Relaxed structures: P21/c XeF4(11-1) on Pm-3m BaSnO3(100)

2 cells of XeF4(11-1) on 5 of BaSnO3(100), with [101] along [011]; the film is strained by +3.9% and −3.5% in the plane and −0.7% along its normal. The learned potential PET-MAD placed the film on the substrate, for up to three pairs of terminations. DFT then relaxed up to 6 Å on each side of the interface, with the rest of the substrate held and the rest of the film rigid, and the same atoms of each slab alone.

The interface (25 Ba, 80 F, 75 O, 25 Sn and 20 Xe atoms), relaxed in r2SCAN+rVV10:
225
Lattice="4.1233 4.1233 0 -12.3698 8.2465 0 0 0 51.84" pbc="T T F"
Sn -2.063 2.06 6.71
O -0.001 2.059 6.692
Sn 2.06 2.06 6.71
O -6.182 4.121 6.692
O -2.059 4.122 6.692
O 2.064 4.122 6.692
O -8.248 6.182 6.692
Sn -6.187 6.184 6.71
O -4.124 6.182 6.692
Sn -2.063 6.184 6.71
O -0.001 6.182 6.692
O -10.306 8.245 6.692
O -6.182 8.245 6.692
O -8.248 10.306 6.692
Sn -6.187 10.307 6.71
O -2.062 2.061 8.736
O 2.062 2.061 8.736
Ba -4.125 4.12 8.683
Ba -0.002 4.12 8.683
Ba 4.122 4.12 8.683
O -6.185 6.184 8.736
O -2.062 6.184 8.736
Ba -8.248 8.243 8.683
Ba -4.125 8.243 8.683
O -6.185 10.307 8.736
Sn -2.061 2.06 10.798
O 0.001 2.061 10.793
O -6.183 4.122 10.793
O -2.059 4.122 10.793
O 2.064 4.122 10.793
O -8.246 6.184 10.793
Sn -6.184 6.183 10.798
O -4.123 6.185 10.793
Sn -2.061 6.183 10.798
O 0.001 6.184 10.793
O -10.306 8.245 10.793
O -6.183 8.245 10.793
Sn -10.307 10.306 10.798
O -8.246 10.308 10.793
Sn -6.184 10.306 10.798
Ba 0 0 12.853
O -2.062 2.062 12.853
O 2.062 2.062 12.853
Ba -4.123 4.123 12.853
Ba 0 4.123 12.853
O -6.185 6.185 12.853
O -2.062 6.185 12.853
Ba -8.246 8.246 12.853
Ba -4.123 8.246 12.853
O -6.185 10.308 12.853
Sn -2.062 2.062 14.915
O 0 2.062 14.915
Sn 2.062 2.062 14.915
O -6.185 4.123 14.915
O -2.062 4.123 14.915
O 2.062 4.123 14.915
O -8.247 6.185 14.915
Sn -6.185 6.185 14.915
O -4.123 6.185 14.915
Sn -2.062 6.185 14.915
O 0 6.185 14.915
O -10.308 8.246 14.915
O -6.185 8.246 14.915
O -8.246 10.308 14.915
Sn -6.185 10.308 14.915
Ba 0 0 16.976
O -2.062 2.062 16.976
O 2.062 2.062 16.976
Ba -4.123 4.123 16.976
Ba 0 4.123 16.976
O -6.185 6.185 16.976
O -2.062 6.185 16.976
Ba -8.246 8.246 16.976
Ba -4.123 8.246 16.976
O -6.185 10.308 16.976
Sn -2.062 2.062 19.038
O 0 2.062 19.038
Sn 2.062 2.062 19.038
O -6.185 4.123 19.038
O -2.062 4.123 19.038
O 2.062 4.123 19.038
O -8.247 6.185 19.038
Sn -6.185 6.185 19.038
O -4.123 6.185 19.038
Sn -2.062 6.185 19.038
O 0 6.185 19.038
O -10.308 8.246 19.038
O -6.185 8.246 19.038
O -8.246 10.308 19.038
Sn -6.185 10.308 19.038
Ba 0.001 0.012 21.113
O -2.054 2.061 21.093
O 2.054 2.072 21.098
Ba -4.12 4.118 21.097
Ba 0.006 4.122 21.104
O -6.208 6.2 21.091
O -2.046 6.179 21.083
Ba -8.246 8.257 21.134
Ba -4.124 8.253 21.126
O -6.166 10.312 21.096
O -4.12 6.149 23.047
O -6.158 4.121 23.081
O -2.054 4.126 23.116
O 2.057 4.137 23.133
O -0.002 6.186 23.137
O -10.331 8.27 23.122
O -8.245 10.355 23.094
Sn -2.058 2.069 23.172
O 0.008 2.079 23.161
O -8.237 6.194 23.185
Sn -6.178 6.191 23.166
Sn -2.079 6.194 23.157
O -6.178 8.254 23.156
Sn -10.288 10.316 23.199
Sn -6.176 10.321 23.166
O -2.079 2.103 25.191
O 2.05 2.156 25.223
Ba -4.174 4.096 25.211
Ba -0.007 4.135 25.16
O -6.022 6.081 25.157
O -2.058 6.175 25.163
O -6.279 10.39 25.15
Ba -12.315 8.261 25.267
Ba -8.112 8.204 25.507
Ba -4.216 8.369 25.495
F -8.253 6.259 27.162
F -6.146 8.26 27.18
F -1.803 4.675 27.32
F -10.256 8.16 27.31
F -2.309 8.127 27.427
F -8.046 10.358 27.449
F 1.631 4.439 27.539
F 0.086 2.14 27.664
F -3.754 3.05 28.152
Xe -5.735 5.628 28.482
Xe -6.293 10.579 28.506
Xe 1.77 2.752 28.599
Xe -2.248 3.903 29.094
F 3.292 3.609 29.454
F -4.728 6.986 29.512
F -8.924 6.759 29.717
F -6.917 9.198 29.726
F -10.307 9.414 29.679
F -0.653 4.794 29.822
F -2.832 3.172 30.827
F -0.278 2.097 30.97
F -4.385 8.693 31.251
F 1.63 4.686 31.606
F -2.61 5.993 31.612
F -6.696 7.069 31.565
F -10.893 7.95 31.743
F -5.294 4.181 31.997
F -9.446 10.383 32.088
Xe -0.953 1.231 32.617
Xe -0.951 6.449 32.576
Xe -5.129 7.574 32.639
Xe -9.206 8.497 32.591
F -0.735 4.556 33.082
F -8.981 6.617 33.082
F -3.405 2.872 33.465
F -7.528 9.057 33.465
F 0.6 1.926 33.614
F -3.524 8.111 33.614
F 2.464 4.473 34.217
F -5.782 6.535 34.217
F -3.158 5.522 34.635
F -7.282 11.706 34.635
F -5.396 3.933 35.236
F -9.52 10.118 35.236
F -1.403 2.992 35.408
F -5.526 9.177 35.408
F 0.036 5.421 35.749
F -8.21 7.482 35.749
Xe 0.309 3.528 36.237
Xe -3.81 4.561 36.227
Xe -7.937 5.589 36.237
Xe -7.933 10.746 36.227
F 0.573 1.622 36.68
F -3.55 7.806 36.68
F 2.026 4.061 37.063
F -6.22 6.123 37.063
F -2.216 5.177 37.212
F -10.462 7.239 37.212
F -4.474 3.6 37.815
F -8.598 9.785 37.815
F -1.85 2.588 38.233
F -5.974 8.773 38.233
F 0.035 5.123 38.835
F -8.212 7.184 38.835
F 4.028 4.181 39.006
F -4.218 6.243 39.006
F 1.344 2.487 39.347
F -2.779 8.672 39.347
Xe 1.612 5.759 39.84
Xe -6.635 7.821 39.84
Xe -2.515 6.779 39.861
Xe -10.761 8.841 39.861
F -2.264 4.885 40.357
F -6.387 11.07 40.357
F -0.816 7.32 40.728
F -9.062 9.381 40.728
F -0.929 2.202 40.894
F -5.052 8.386 40.894
F 0.915 4.832 41.436
F -7.331 6.894 41.436
F -4.486 5.793 42.162
F -8.61 11.978 42.162
F 1.342 2.342 42.514
F -2.781 8.527 42.514
F -2.868 3.335 42.661
F -6.992 9.52 42.661
F -1.405 5.761 42.99
F -9.651 7.823 42.99
Xe -1.185 3.874 43.544
Xe -5.308 10.059 43.544
Xe -5.316 4.761 43.635
Xe -9.439 10.946 43.635
F -1.008 2.001 44.145
F -5.132 8.186 44.145
F 0.494 4.399 44.46
F -7.753 6.461 44.46
F -3.737 5.043 44.808
F -7.861 11.228 44.808
F -2.042 7.884 45.091
F -10.288 9.946 45.091

The strained slab of P21/c XeF4(11-1) alone (80 F and 20 Xe atoms), relaxed in r2SCAN+rVV10:
100
Lattice="4.1233 4.1233 0 -12.3698 8.2465 0 0 0 32" pbc="T T F"
F -1.38 5.4 7.175
F -9.624 7.464 7.182
F -3.721 4.064 7.563
F -7.841 10.256 7.568
F 0.302 2.851 7.775
F -3.826 9.02 7.777
F 1.726 5.198 8.129
F -6.526 7.248 8.124
Xe 1.965 3.341 8.693
Xe -2.151 4.436 8.677
Xe -6.284 5.391 8.688
Xe -6.272 10.627 8.684
F -1.891 7.641 9.204
F -10.139 9.713 9.209
F 3.639 3.864 9.577
F -4.61 5.917 9.571
F -0.55 4.869 9.739
F -8.793 6.93 9.747
F -2.932 3.442 10.194
F -7.054 9.627 10.197
F -0.16 2.319 10.802
F -4.283 8.502 10.801
F 1.714 4.944 11.371
F -6.53 7.004 11.369
F -2.512 6.076 11.477
F -10.758 8.142 11.475
F -5.22 4.318 11.867
F -9.342 10.503 11.867
Xe -0.84 1.408 12.397
Xe -0.829 6.567 12.365
Xe -4.963 7.592 12.398
Xe -9.075 8.629 12.365
F -0.602 4.673 12.852
F -8.849 6.735 12.852
F -3.272 2.99 13.235
F -7.396 9.174 13.235
F 0.732 2.044 13.384
F -3.391 8.229 13.384
F 2.597 4.591 13.987
F -5.65 6.652 13.987
F -3.026 5.639 14.405
F -11.273 7.701 14.405
F -5.264 4.051 15.007
F -9.387 10.236 15.007
F -1.271 3.11 15.178
F -5.394 9.294 15.178
F 0.168 5.539 15.519
F -8.078 7.6 15.519
Xe 0.442 3.645 16.008
Xe -3.678 4.679 15.997
Xe -7.805 5.707 16.008
Xe -7.801 10.864 15.997
F 0.706 1.739 16.451
F -3.418 7.924 16.451
F 2.159 4.179 16.834
F -6.088 6.24 16.834
F -2.083 5.295 16.982
F -10.33 7.357 16.982
F -4.342 3.718 17.585
F -8.465 9.903 17.585
F -1.718 2.705 18.003
F -5.841 8.89 18.003
F 0.167 5.24 18.605
F -8.079 7.302 18.605
F 0.037 0.176 18.776
F -4.086 6.36 18.776
F 1.476 2.605 19.117
F -6.77 4.666 19.117
Xe -2.379 1.754 19.61
Xe -2.383 6.897 19.631
Xe -6.502 7.938 19.61
Xe -10.629 8.959 19.631
F -2.132 5.003 20.127
F -10.378 7.064 20.127
F -4.806 3.314 20.498
F -8.93 9.499 20.498
F -0.797 2.319 20.664
F -4.92 8.504 20.664
F 1.048 4.95 21.206
F -7.199 7.012 21.206
F -4.354 5.911 21.932
F -8.477 12.096 21.932
F 1.474 2.46 22.284
F -6.772 4.522 22.284
F -2.736 3.452 22.431
F -6.859 9.637 22.431
F -1.272 5.879 22.761
F -9.519 7.941 22.761
Xe -1.052 3.992 23.315
Xe -5.176 10.177 23.315
Xe -5.184 4.879 23.405
Xe -9.307 11.064 23.405
F -0.876 2.119 23.915
F -4.999 8.303 23.915
F 0.626 4.517 24.23
F -7.62 6.578 24.23
F -3.605 5.161 24.578
F -7.728 11.346 24.578
F -1.91 8.002 24.861
F -10.156 10.063 24.861

The interface (25 Ba, 80 F, 75 O, 25 Sn and 20 Xe atoms), relaxed in r2SCAN+rVV10:
225
Lattice="4.1233 4.1233 0 -12.3698 8.2465 0 0 0 51.2" pbc="T T F"
O -2.065 2.06 6.561
O 2.059 2.06 6.561
O -6.188 6.183 6.561
O -2.065 6.183 6.561
O -6.188 10.307 6.561
Ba -4.122 4.122 6.685
Ba 0.001 4.122 6.685
Ba -12.368 8.245 6.685
Ba -8.245 8.245 6.685
Ba -4.122 8.245 6.685
Sn -2.063 2.059 8.6
O 0 2.06 8.621
Sn 2.061 2.059 8.6
O -2.061 4.122 8.621
O 2.062 4.122 8.621
O -8.246 6.183 8.621
Sn -6.186 6.183 8.6
O -4.123 6.183 8.621
Sn -2.063 6.183 8.6
O 0 6.183 8.621
O -10.308 8.245 8.621
O -6.184 8.245 8.621
O -2.061 8.245 8.621
O -8.247 10.306 8.621
Sn -6.186 10.306 8.6
O -2.063 2.062 10.67
O 2.061 2.062 10.67
Ba -4.126 4.12 10.699
Ba -0.003 4.12 10.699
Ba 4.121 4.12 10.699
O -6.186 6.185 10.67
O -2.063 6.185 10.67
Ba -8.249 8.244 10.699
Ba -4.126 8.244 10.699
O -6.186 10.309 10.67
Sn -2.062 2.062 12.734
O 0 2.062 12.734
Sn 2.062 2.062 12.734
O -6.185 4.123 12.734
O -2.062 4.123 12.734
O 2.062 4.123 12.734
O -8.247 6.185 12.734
Sn -6.185 6.185 12.734
O -4.123 6.185 12.734
Sn -2.062 6.185 12.734
O 0 6.185 12.734
O -10.308 8.246 12.734
O -6.185 8.246 12.734
O -8.246 10.308 12.734
Sn -6.185 10.308 12.734
Ba 0 0 14.795
O -2.062 2.062 14.795
O 2.062 2.062 14.795
Ba -4.123 4.123 14.795
Ba 0 4.123 14.795
O -6.185 6.185 14.795
O -2.062 6.185 14.795
Ba -8.246 8.246 14.795
Ba -4.123 8.246 14.795
O -6.185 10.308 14.795
Sn -2.062 2.062 16.857
O 0 2.062 16.857
Sn 2.062 2.062 16.857
O -6.185 4.123 16.857
O -2.062 4.123 16.857
O 2.062 4.123 16.857
O -8.247 6.185 16.857
Sn -6.185 6.185 16.857
O -4.123 6.185 16.857
Sn -2.062 6.185 16.857
O 0 6.185 16.857
O -10.308 8.246 16.857
O -6.185 8.246 16.857
O -8.246 10.308 16.857
Sn -6.185 10.308 16.857
Ba 0 0 18.919
O -2.062 2.062 18.919
O 2.062 2.062 18.919
Ba -4.123 4.123 18.919
Ba 0 4.123 18.919
O -6.185 6.185 18.919
O -2.062 6.185 18.919
Ba -8.246 8.246 18.919
Ba -4.123 8.246 18.919
O -6.185 10.308 18.919
O 0 2.079 20.949
O -6.174 4.121 20.93
O 2.064 4.118 20.924
O -10.313 8.254 20.918
O -8.249 10.29 20.94
Sn -2.052 2.05 20.977
Sn 2.061 2.062 20.957
O -2.074 4.141 21.05
O -8.234 6.171 20.997
Sn -6.177 6.174 20.994
O -4.115 6.187 20.987
Sn -2.059 6.197 20.993
O -0.008 6.191 21.013
O -6.164 8.23 21.023
Sn -6.195 10.319 20.964
O -2.025 1.965 23.008
O 2.063 2.069 23.008
Ba -4.085 4.104 23.048
Ba -8.298 8.285 23.026
Ba -4.152 8.288 23.005
O -6.215 10.401 22.98
Ba 0.06 4.068 23.056
O -6.111 6 23.106
O -2.14 6.393 23.139
Ba -8.243 12.359 23.073
O -6.162 8.312 24.732
O -2.008 4.038 24.852
O -8.286 6.104 24.989
O 0.05 6.232 25.004
O -10.282 8.238 24.991
Sn -6.215 10.335 25.025
Sn -2.01 1.996 25.055
O 0.033 2.047 25.085
O 2.055 4.093 25.066
Sn -1.931 6.029 25.127
Sn -6.307 6.377 25.115
Sn -10.299 10.281 25.065
O -8.255 10.27 25.06
O -4.088 5.998 25.297
O -5.945 4.271 25.72
Xe -4.406 4.64 27.054
F -2.261 5.707 27.054
F -6.317 6.723 27.06
F -2.011 2.411 27.205
F -6.122 9.841 27.168
F -10.268 10.31 27.301
F -7.826 11.984 27.276
F 0.01 5.113 27.864
F -8.54 7.482 28.243
F -1.485 7.767 28.229
Xe -0.434 3.293 28.317
Xe -4.348 9.667 28.364
Xe -8.61 10.725 28.508
F -4.217 7.75 28.677
F -3.316 4.314 28.785
F -0.36 1.508 29.101
F 1.083 3.542 29.473
F -6.95 5.782 29.474
F -7.07 11.072 29.606
F -9.291 9.567 29.939
F -2.571 2.307 30.585
F -6.653 8.425 30.554
F -0.697 4.968 31.072
F -8.934 6.947 31.12
F -4.885 6.017 31.175
F 3.304 3.958 31.289
F -3.477 8.358 31.566
F 0.625 2.21 31.742
Xe 0.869 5.495 32.148
Xe -3.223 6.489 32.082
Xe -7.355 7.525 32.145
Xe -11.493 8.572 32.171
F -2.999 4.606 32.599
F -7.122 10.791 32.599
F -1.545 7.046 32.982
F -9.792 9.107 32.982
F -1.664 1.977 33.131
F -5.787 8.162 33.131
F 0.2 4.524 33.734
F -8.046 6.585 33.734
F 2.824 3.511 34.152
F -5.422 5.572 34.152
F 0.586 1.923 34.754
F -3.537 8.107 34.754
F -3.667 3.043 34.925
F -7.79 9.227 34.925
F -2.228 5.472 35.266
F -10.474 7.533 35.266
Xe 2.173 2.55 35.744
Xe -6.074 4.612 35.744
Xe -1.954 3.578 35.755
Xe -6.078 9.763 35.755
F -1.69 1.672 36.197
F -5.814 7.857 36.197
F -0.237 4.112 36.581
F -8.484 6.173 36.581
F -4.479 5.228 36.729
F -8.603 11.413 36.729
F 1.508 1.59 37.332
F -2.615 7.775 37.332
F 0.009 6.762 37.75
F -8.238 8.823 37.75
F -2.229 5.173 38.352
F -10.475 7.235 38.352
F 1.764 4.232 38.523
F -6.482 6.293 38.523
F -0.92 2.538 38.864
F -5.043 8.723 38.864
Xe -0.655 0.645 39.378
Xe -0.652 5.81 39.358
Xe -4.779 6.83 39.378
Xe -8.899 7.872 39.358
F -4.528 4.936 39.874
F -8.651 11.121 39.874
F 1.044 1.186 40.245
F -3.079 7.37 40.245
F -3.193 2.252 40.411
F -7.316 8.437 40.411
F -1.349 4.883 40.953
F -9.595 6.945 40.953
F 1.496 3.782 41.679
F -6.75 5.844 41.679
F -0.922 2.393 42.031
F -5.045 8.578 42.031
F -1.009 7.509 42.178
F -9.256 9.57 42.178
F -3.669 5.812 42.508
F -7.792 11.997 42.508
Xe -3.448 3.925 43.062
Xe -7.572 10.11 43.062
Xe 0.667 2.75 43.153
Xe -3.456 8.935 43.153
F 0.851 6.175 43.662
F -7.396 8.236 43.662
F -1.77 4.45 43.977
F -5.893 10.635 43.977
F 2.245 3.032 44.326
F -6.001 5.094 44.326
F -0.183 1.75 44.608
F -4.306 7.935 44.608
